Relaxed crystal structures

Rb3Sc(PO4)2 (P-3m1), relaxed in r2SCAN:
{"group": "P-3m1", "cell": {"a": 5.53, "c": 8.039}, "sites": [["Rb", "1a", 0, 0, 0], ["Rb", "2d", "1/3", "2/3", 0.2427], ["Sc", "1b", 0, 0, 0.5], ["P", "2d", "1/3", "2/3", 0.7128], ["O", "2d", "1/3", "2/3", 0.9017], ["O", "6i", 0.1807, 0.8193, 0.6483]]}

RbNa2Sc(PO4)2 (P-3m1), relaxed in r2SCAN:
{"group": "P-3m1", "cell": {"a": 5.422, "c": 7.126}, "sites": [["Rb", "1a", 0, 0, 0], ["Na", "2d", "1/3", "2/3", 0.2816], ["Sc", "1b", 0, 0, 0.5], ["P", "2d", "1/3", "2/3", 0.7512], ["O", "2d", "1/3", "2/3", 0.9619], ["O", "6i", 0.1799, 0.8201, 0.6701]]}

Cs3Sc(PO4)2 (P-3m1), relaxed in r2SCAN:
{"group": "P-3m1", "cell": {"a": 5.606, "c": 8.538}, "sites": [["Cs", "1a", 0, 0, 0], ["Cs", "2d", "1/3", "2/3", 0.2263], ["Sc", "1b", 0, 0, 0.5], ["P", "2d", "1/3", "2/3", 0.6952], ["O", "2d", "1/3", "2/3", 0.8745], ["O", "6i", 0.1822, 0.8178, 0.6364]]}

Cs3ScSi2O6F2 (P-3m1), relaxed in r2SCAN:
{"group": "P-3m1", "cell": {"a": 5.789, "c": 8.183}, "sites": [["Cs", "1a", 0, 0, 0], ["Cs", "2d", "1/3", "2/3", 0.2598], ["Sc", "1b", 0, 0, 0.5], ["Si", "2d", "1/3", "2/3", 0.688], ["F", "2d", "1/3", "2/3", 0.8951], ["O", "6i", 0.1765, 0.8235, 0.6467]]}

Cs3Li2ScF8 (P-3m1), relaxed in r2SCAN:
{"group": "P-3m1", "cell": {"a": 5.899, "c": 8.33}, "sites": [["Cs", "1a", 0, 0, 0], ["Cs", "2d", "1/3", "2/3", 0.2634], ["Sc", "1b", 0, 0, 0.5], ["Li", "2d", "1/3", "2/3", 0.7196], ["F", "2d", "1/3", "2/3", 0.9303], ["F", "6i", 0.1607, 0.8393, 0.641]]}

Cs3Li2ScCl2F6 (P-3m1), relaxed in r2SCAN:
{"group": "P-3m1", "cell": {"a": 5.91, "c": 9.827}, "sites": [["Cs", "1a", 0, 0, 0], ["Cs", "2d", "1/3", "2/3", 0.2728], ["Sc", "1b", 0, 0, 0.5], ["Li", "2d", "1/3", "2/3", 0.6684], ["Cl", "2d", "1/3", "2/3", 0.9066], ["F", "6i", 0.1614, 0.8386, 0.6181]]}

CsLi2Tl2ScF8 (P-3m1), relaxed in r2SCAN:
{"group": "P-3m1", "cell": {"a": 5.853, "c": 7.82}, "sites": [["Cs", "1a", 0, 0, 0], ["Tl", "2d", "1/3", "2/3", 0.2774], ["Sc", "1b", 0, 0, 0.5], ["Li", "2d", "1/3", "2/3", 0.7403], ["F", "2d", "1/3", "2/3", 0.9686], ["F", "6i", 0.1608, 0.8392, 0.653]]}

Cs2ScP2O6ClF2 (P-3m1), relaxed in r2SCAN:
{"group": "P-3m1", "cell": {"a": 5.479, "c": 10.156}, "sites": [["Cl", "1a", 0, 0, 0], ["Cs", "2d", "1/3", "2/3", 0.1606], ["Sc", "1b", 0, 0, 0.5], ["P", "2d", "1/3", "2/3", 0.6516], ["F", "2d", "1/3", "2/3", 0.8095], ["O", "6i", 0.1788, 0.8212, 0.6191]]}

Rb2Sc(HPO3)2Cl (P-3m1), relaxed in r2SCAN:
{"group": "P-3m1", "cell": {"a": 5.44, "c": 9.385}, "sites": [["Cl", "1a", 0, 0, 0], ["Rb", "2d", "1/3", "2/3", 0.1836], ["Sc", "1b", 0, 0, 0.5], ["P", "2d", "1/3", "2/3", 0.6717], ["H", "2d", "1/3", "2/3", 0.8226], ["O", "6i", 0.1779, 0.8221, 0.631]]}

Cs2Sc(HPO3)2F (P-3m1), relaxed in r2SCAN:
{"group": "P-3m1", "cell": {"a": 5.42, "c": 9.562}, "sites": [["F", "1a", 0, 0, 0], ["Cs", "2d", "1/3", "2/3", 0.1529], ["Sc", "1b", 0, 0, 0.5], ["P", "2d", "1/3", "2/3", 0.6682], ["H", "2d", "1/3", "2/3", 0.8168], ["O", "6i", 0.1773, 0.8227, 0.6298]]}

Cs2Sc(HPO3)2Cl (P-3m1), relaxed in r2SCAN:
{"group": "P-3m1", "cell": {"a": 5.478, "c": 9.966}, "sites": [["Cl", "1a", 0, 0, 0], ["Cs", "2d", "1/3", "2/3", 0.1789], ["Sc", "1b", 0, 0, 0.5], ["P", "2d", "1/3", "2/3", 0.6595], ["H", "2d", "1/3", "2/3", 0.8018], ["O", "6i", 0.1786, 0.8214, 0.6221]]}

Cs2Sc(HPO3)2Cl (P-3), relaxed in r2SCAN:
{"group": "P-3", "cell": {"a": 5.394, "c": 10.292}, "sites": [["Cl", "1a", 0, 0, 0], ["Cs", "2d", "1/3", "2/3", 0.174], ["Sc", "1b", 0, 0, 0.5], ["P", "2d", "1/3", "2/3", 0.6534], ["H", "2d", "1/3", "2/3", 0.7914], ["O", "6g", 0.238, 0.879, 0.6176]]}
